Relaxed structures from a DFT study of atomic F adsorbed on Mo(110) precovered with 6.2 I per nm²

They can include metastable forms and reference structures, such as a clean host or a free molecule. Learned potentials proposed many of the starting structures, and made any amorphous part.

A slab (FI7Mo64), relaxed in rev-vdW-DF2 with the first 32 atoms held:
72
Lattice="10.9074 0 0 -3.6358 10.2836 0 0 0 22.5" pbc="T T F"
Mo 0 0 6
Mo 2.727 0 6
Mo 5.454 0 6
Mo 8.181 0 6
Mo -0.909 2.571 6
Mo 1.818 2.571 6
Mo 4.545 2.571 6
Mo 7.272 2.571 6
Mo -1.818 5.142 6
Mo 0.909 5.142 6
Mo 3.636 5.142 6
Mo 6.363 5.142 6
Mo -2.727 7.713 6
Mo 0 7.713 6
Mo 2.727 7.713 6
Mo 5.454 7.713 6
Mo 0.909 1.285 8.226
Mo 3.636 1.285 8.226
Mo 6.363 1.285 8.226
Mo 9.089 1.285 8.226
Mo 0 3.856 8.226
Mo 2.727 3.856 8.226
Mo 5.454 3.856 8.226
Mo 8.181 3.856 8.226
Mo -0.909 6.427 8.226
Mo 1.818 6.427 8.226
Mo 4.545 6.427 8.226
Mo 7.272 6.427 8.226
Mo -1.818 8.998 8.226
Mo 0.909 8.998 8.226
Mo 3.636 8.998 8.226
Mo 6.363 8.998 8.226
Mo 5.434 0.012 10.427
Mo 7.276 2.563 10.447
Mo 2.737 0.016 10.483
Mo -0.908 2.565 10.472
Mo 1.805 2.58 10.465
Mo 4.525 2.581 10.458
Mo 0.912 5.136 10.472
Mo 3.646 5.134 10.466
Mo 6.36 5.144 10.47
Mo 9.078 5.152 10.453
Mo 0.023 7.704 10.453
Mo 2.725 7.713 10.469
Mo 5.441 7.721 10.457
Mo 8.179 7.713 10.464
Mo -3.622 10.273 10.457
Mo 4.564 10.271 10.46
Mo 1.85 6.402 12.546
Mo -1.77 8.933 12.519
Mo 3.55 9.055 12.536
Mo 3.613 1.301 12.607
Mo 6.393 1.33 12.591
Mo 9.148 1.256 12.573
Mo 5.489 3.818 12.552
Mo -0.066 3.894 12.56
Mo 7.21 6.458 12.55
Mo 8.181 3.856 12.745
Mo -0.895 6.427 12.746
Mo 0.904 1.282 12.761
Mo 2.733 3.81 12.758
Mo 4.544 6.419 12.758
Mo 0.931 9.035 12.768
Mo 6.364 9.004 12.758
F 4.153 0.225 14.33
I 7.826 1.903 14.964
I 0.932 3.166 15.004
I 4.46 4.511 15.004
I 8.294 5.697 14.977
I 0.87 7.258 15.005
I 4.626 8.305 14.96
I -2.74 9.681 14.976

A slab (FI7Mo64), relaxed in rev-vdW-DF2 with the first 32 atoms held:
72
Lattice="10.9074 0 0 -3.6358 10.2836 0 0 0 22.5" pbc="T T F"
Mo 0 0 6
Mo 2.727 0 6
Mo 5.454 0 6
Mo 8.181 0 6
Mo -0.909 2.571 6
Mo 1.818 2.571 6
Mo 4.545 2.571 6
Mo 7.272 2.571 6
Mo -1.818 5.142 6
Mo 0.909 5.142 6
Mo 3.636 5.142 6
Mo 6.363 5.142 6
Mo -2.727 7.713 6
Mo 0 7.713 6
Mo 2.727 7.713 6
Mo 5.454 7.713 6
Mo 0.909 1.285 8.226
Mo 3.636 1.285 8.226
Mo 6.363 1.285 8.226
Mo 9.089 1.285 8.226
Mo 0 3.856 8.226
Mo 2.727 3.856 8.226
Mo 5.454 3.856 8.226
Mo 8.181 3.856 8.226
Mo -0.909 6.427 8.226
Mo 1.818 6.427 8.226
Mo 4.545 6.427 8.226
Mo 7.272 6.427 8.226
Mo -1.818 8.998 8.226
Mo 0.909 8.998 8.226
Mo 3.636 8.998 8.226
Mo 6.363 8.998 8.226
Mo 8.159 0.009 10.446
Mo 6.387 5.124 10.448
Mo 0.893 5.159 10.446
Mo 2.734 7.708 10.436
Mo 5.446 0.009 10.46
Mo -0.898 2.563 10.458
Mo 1.82 2.572 10.473
Mo 4.535 2.581 10.467
Mo 7.269 2.57 10.469
Mo -1.818 5.144 10.469
Mo 3.65 5.149 10.478
Mo -0.011 7.717 10.46
Mo 5.451 7.697 10.478
Mo 8.168 7.718 10.467
Mo -0.897 10.275 10.453
Mo 7.271 10.281 10.473
Mo 8.23 3.822 12.548
Mo 2.655 3.91 12.543
Mo 0.937 8.979 12.53
Mo 6.288 9.049 12.543
Mo 0.972 1.241 12.556
Mo 6.33 1.302 12.559
Mo 4.606 6.383 12.569
Mo -0.936 6.453 12.559
Mo 9.082 1.279 12.746
Mo 0.004 3.866 12.746
Mo 1.807 6.437 12.691
Mo 3.623 9.005 12.692
Mo 3.636 1.296 12.765
Mo 5.451 3.881 12.76
Mo 7.248 6.422 12.76
Mo -1.828 8.994 12.765
F 3.485 7.179 14.176
I 7.33 0.383 15.001
I -0.114 2.009 14.979
I 3.702 3.228 14.991
I 7.255 4.511 15.011
I 0.266 5.817 15
I 7.279 8.289 14.99
I -0.094 9.707 14.984

A slab (FI7Mo64), relaxed in rev-vdW-DF2 with the first 32 atoms held:
72
Lattice="10.9074 0 0 -3.6358 10.2836 0 0 0 22.5" pbc="T T F"
Mo 0 0 6
Mo 2.727 0 6
Mo 5.454 0 6
Mo 8.181 0 6
Mo -0.909 2.571 6
Mo 1.818 2.571 6
Mo 4.545 2.571 6
Mo 7.272 2.571 6
Mo -1.818 5.142 6
Mo 0.909 5.142 6
Mo 3.636 5.142 6
Mo 6.363 5.142 6
Mo -2.727 7.713 6
Mo 0 7.713 6
Mo 2.727 7.713 6
Mo 5.454 7.713 6
Mo 0.909 1.285 8.226
Mo 3.636 1.285 8.226
Mo 6.363 1.285 8.226
Mo 9.089 1.285 8.226
Mo 0 3.856 8.226
Mo 2.727 3.856 8.226
Mo 5.454 3.856 8.226
Mo 8.181 3.856 8.226
Mo -0.909 6.427 8.226
Mo 1.818 6.427 8.226
Mo 4.545 6.427 8.226
Mo 7.272 6.427 8.226
Mo -1.818 8.998 8.226
Mo 0.909 8.998 8.226
Mo 3.636 8.998 8.226
Mo 6.363 8.998 8.226
Mo 4.542 2.578 10.441
Mo 6.395 5.119 10.421
Mo 8.174 7.713 10.441
Mo -0.89 10.27 10.448
Mo -0.003 0.005 10.47
Mo 8.164 0.006 10.455
Mo 1.812 2.572 10.47
Mo 7.291 2.57 10.458
Mo 9.982 2.582 10.511
Mo -1.811 5.124 10.458
Mo 0.898 5.155 10.456
Mo 3.617 5.154 10.463
Mo 0.005 7.71 10.47
Mo 2.737 7.705 10.451
Mo 5.436 7.726 10.463
Mo 1.822 10.28 10.47
Mo 4.622 6.373 12.516
Mo 0.958 8.964 12.546
Mo 0.995 1.225 12.569
Mo 6.329 1.322 12.552
Mo 5.457 3.818 12.601
Mo 2.668 3.882 12.577
Mo -0.955 6.448 12.552
Mo 7.309 6.437 12.601
Mo 6.319 9.045 12.577
Mo 3.644 1.304 12.745
Mo 9.085 1.273 12.725
Mo 0.011 3.865 12.725
Mo -1.833 8.984 12.745
Mo 8.096 3.917 12.793
Mo 1.817 6.416 12.762
Mo 3.646 9.003 12.762
F 8.081 3.927 14.726
I 7.331 0.593 14.997
I -0.073 1.98 14.963
I 4.007 3.252 14.962
I 0.067 5.746 14.997
I 3.571 7.115 14.952
I 7.359 7.993 14.962
I -0.141 9.741 14.962

A slab (FI7Mo64), relaxed in rev-vdW-DF2 with the first 32 atoms held:
72
Lattice="10.9074 0 0 -3.6358 10.2836 0 0 0 22.5" pbc="T T F"
Mo 0 0 6
Mo 2.727 0 6
Mo 5.454 0 6
Mo 8.181 0 6
Mo -0.909 2.571 6
Mo 1.818 2.571 6
Mo 4.545 2.571 6
Mo 7.272 2.571 6
Mo -1.818 5.142 6
Mo 0.909 5.142 6
Mo 3.636 5.142 6
Mo 6.363 5.142 6
Mo -2.727 7.713 6
Mo 0 7.713 6
Mo 2.727 7.713 6
Mo 5.454 7.713 6
Mo 0.909 1.285 8.226
Mo 3.636 1.285 8.226
Mo 6.363 1.285 8.226
Mo 9.089 1.285 8.226
Mo 0 3.856 8.226
Mo 2.727 3.856 8.226
Mo 5.454 3.856 8.226
Mo 8.181 3.856 8.226
Mo -0.909 6.427 8.226
Mo 1.818 6.427 8.226
Mo 4.545 6.427 8.226
Mo 7.272 6.427 8.226
Mo -1.818 8.998 8.226
Mo 0.909 8.998 8.226
Mo 3.636 8.998 8.226
Mo 6.363 8.998 8.226
Mo 4.536 2.574 10.446
Mo -0.892 10.269 10.426
Mo 0.001 -0.001 10.468
Mo 8.171 0.007 10.466
Mo -0.896 2.562 10.457
Mo 1.801 2.584 10.46
Mo 7.275 2.57 10.47
Mo -1.818 5.14 10.464
Mo 3.631 5.141 10.471
Mo 6.376 5.135 10.453
Mo 0.894 5.152 10.457
Mo 0.011 7.729 10.483
Mo 2.74 7.704 10.464
Mo 5.447 7.714 10.471
Mo 8.164 7.733 10.454
Mo 1.834 10.27 10.457
Mo 0.991 1.223 12.536
Mo -0.989 6.45 12.518
Mo 6.328 9.02 12.546
Mo 3.669 1.328 12.591
Mo 6.314 1.307 12.551
Mo 8.23 3.808 12.552
Mo 2.678 3.902 12.573
Mo 4.6 6.378 12.559
Mo 0.932 8.98 12.607
Mo 5.453 3.856 12.745
Mo 7.265 6.44 12.747
Mo 9.083 1.282 12.758
Mo 0.005 3.859 12.759
Mo 1.817 6.42 12.76
Mo -1.79 9.033 12.768
Mo 3.589 8.988 12.759
F -0.261 9.127 14.331
I 7.312 0.567 15.003
I -0.075 1.987 14.96
I 3.729 2.871 14.964
I 7.15 4.576 14.978
I 0.041 5.784 14.974
I 3.584 7.076 15.004
I 7.461 8.381 15.004

A slab (FI7Mo64), relaxed in rev-vdW-DF2 with the first 32 atoms held:
72
Lattice="10.9074 0 0 -3.6358 10.2836 0 0 0 22.5" pbc="T T F"
Mo 0 0 6
Mo 2.727 0 6
Mo 5.454 0 6
Mo 8.181 0 6
Mo -0.909 2.571 6
Mo 1.818 2.571 6
Mo 4.545 2.571 6
Mo 7.272 2.571 6
Mo -1.818 5.142 6
Mo 0.909 5.142 6
Mo 3.636 5.142 6
Mo 6.363 5.142 6
Mo -2.727 7.713 6
Mo 0 7.713 6
Mo 2.727 7.713 6
Mo 5.454 7.713 6
Mo 0.909 1.285 8.226
Mo 3.636 1.285 8.226
Mo 6.363 1.285 8.226
Mo 9.089 1.285 8.226
Mo 0 3.856 8.226
Mo 2.727 3.856 8.226
Mo 5.454 3.856 8.226
Mo 8.181 3.856 8.226
Mo -0.909 6.427 8.226
Mo 1.818 6.427 8.226
Mo 4.545 6.427 8.226
Mo 7.272 6.427 8.226
Mo -1.818 8.998 8.226
Mo 0.909 8.998 8.226
Mo 3.636 8.998 8.226
Mo 6.363 8.998 8.226
Mo 1.809 2.573 10.447
Mo -3.618 10.269 10.426
Mo 5.443 0.007 10.465
Mo 4.548 2.569 10.469
Mo 7.284 2.562 10.458
Mo 9.981 2.584 10.46
Mo 0.903 5.141 10.472
Mo 3.649 5.134 10.453
Mo 6.363 5.141 10.464
Mo 9.074 5.152 10.457
Mo -2.716 7.729 10.482
Mo 0.012 7.704 10.465
Mo 2.72 7.714 10.472
Mo 5.438 7.731 10.453
Mo -0.893 10.269 10.457
Mo 4.545 10.282 10.469
Mo 9.173 1.222 12.537
Mo 7.194 6.45 12.519
Mo 3.6 9.021 12.546
Mo 0.942 1.329 12.59
Mo 3.589 1.305 12.551
Mo 5.502 3.809 12.55
Mo -0.048 3.902 12.573
Mo 1.876 6.377 12.56
Mo -1.797 8.982 12.607
Mo 2.727 3.857 12.745
Mo 4.539 6.44 12.746
Mo 6.355 1.283 12.757
Mo 8.186 3.86 12.759
Mo -0.911 6.421 12.761
Mo 0.862 8.989 12.758
Mo 6.389 9.033 12.769
F -2.991 9.129 14.331
I 4.584 0.566 15.004
I 8.106 1.989 14.959
I 1.005 2.869 14.963
I 4.424 4.578 14.977
I 8.222 5.785 14.976
I 0.856 7.076 15.003
I 4.735 8.382 15.005

A slab (I7Mo64), relaxed in rev-vdW-DF2 with the first 32 atoms held:
71
Lattice="10.9074 0 0 -3.6358 10.2836 0 0 0 22.5" pbc="T T F"
Mo 0 0 6
Mo 2.727 0 6
Mo 5.454 0 6
Mo 8.181 0 6
Mo -0.909 2.571 6
Mo 1.818 2.571 6
Mo 4.545 2.571 6
Mo 7.272 2.571 6
Mo -1.818 5.142 6
Mo 0.909 5.142 6
Mo 3.636 5.142 6
Mo 6.363 5.142 6
Mo -2.727 7.713 6
Mo 0 7.713 6
Mo 2.727 7.713 6
Mo 5.454 7.713 6
Mo 0.909 1.285 8.226
Mo 3.636 1.285 8.226
Mo 6.363 1.285 8.226
Mo 9.089 1.285 8.226
Mo 0 3.856 8.226
Mo 2.727 3.856 8.226
Mo 5.454 3.856 8.226
Mo 8.181 3.856 8.226
Mo -0.909 6.427 8.226
Mo 1.818 6.427 8.226
Mo 4.545 6.427 8.226
Mo 7.272 6.427 8.226
Mo -1.818 8.998 8.226
Mo 0.909 8.998 8.226
Mo 3.636 8.998 8.226
Mo 6.363 8.998 8.226
Mo 5.443 0.007 10.404
Mo 7.277 2.56 10.447
Mo 0.013 7.712 10.447
Mo 2.723 0.02 10.469
Mo -0.907 2.568 10.475
Mo 1.8 2.584 10.473
Mo 4.524 2.567 10.469
Mo 0.912 5.141 10.475
Mo 3.649 5.131 10.461
Mo 6.359 5.14 10.47
Mo 9.075 5.153 10.454
Mo -2.726 7.717 10.47
Mo 2.738 7.702 10.472
Mo 5.442 7.721 10.459
Mo -3.622 10.275 10.462
Mo 4.558 10.277 10.472
Mo 7.217 6.465 12.547
Mo 3.554 9.056 12.533
Mo 3.683 1.253 12.564
Mo 6.348 1.308 12.645
Mo 9.151 1.257 12.577
Mo 5.489 3.809 12.556
Mo -0.071 3.907 12.566
Mo 1.864 6.38 12.575
Mo -1.76 8.979 12.556
Mo 0.883 9.005 12.644
Mo 8.174 3.842 12.743
Mo -0.899 6.439 12.743
Mo 0.912 1.299 12.761
Mo 2.716 3.849 12.76
Mo 4.538 6.417 12.755
Mo 6.37 9.008 12.755
I 7.827 1.896 14.975
I 0.936 3.193 15.005
I 4.472 4.499 15.011
I 8.309 5.696 14.967
I 0.827 7.415 14.974
I 4.636 8.293 14.957
I -2.748 9.709 15.01
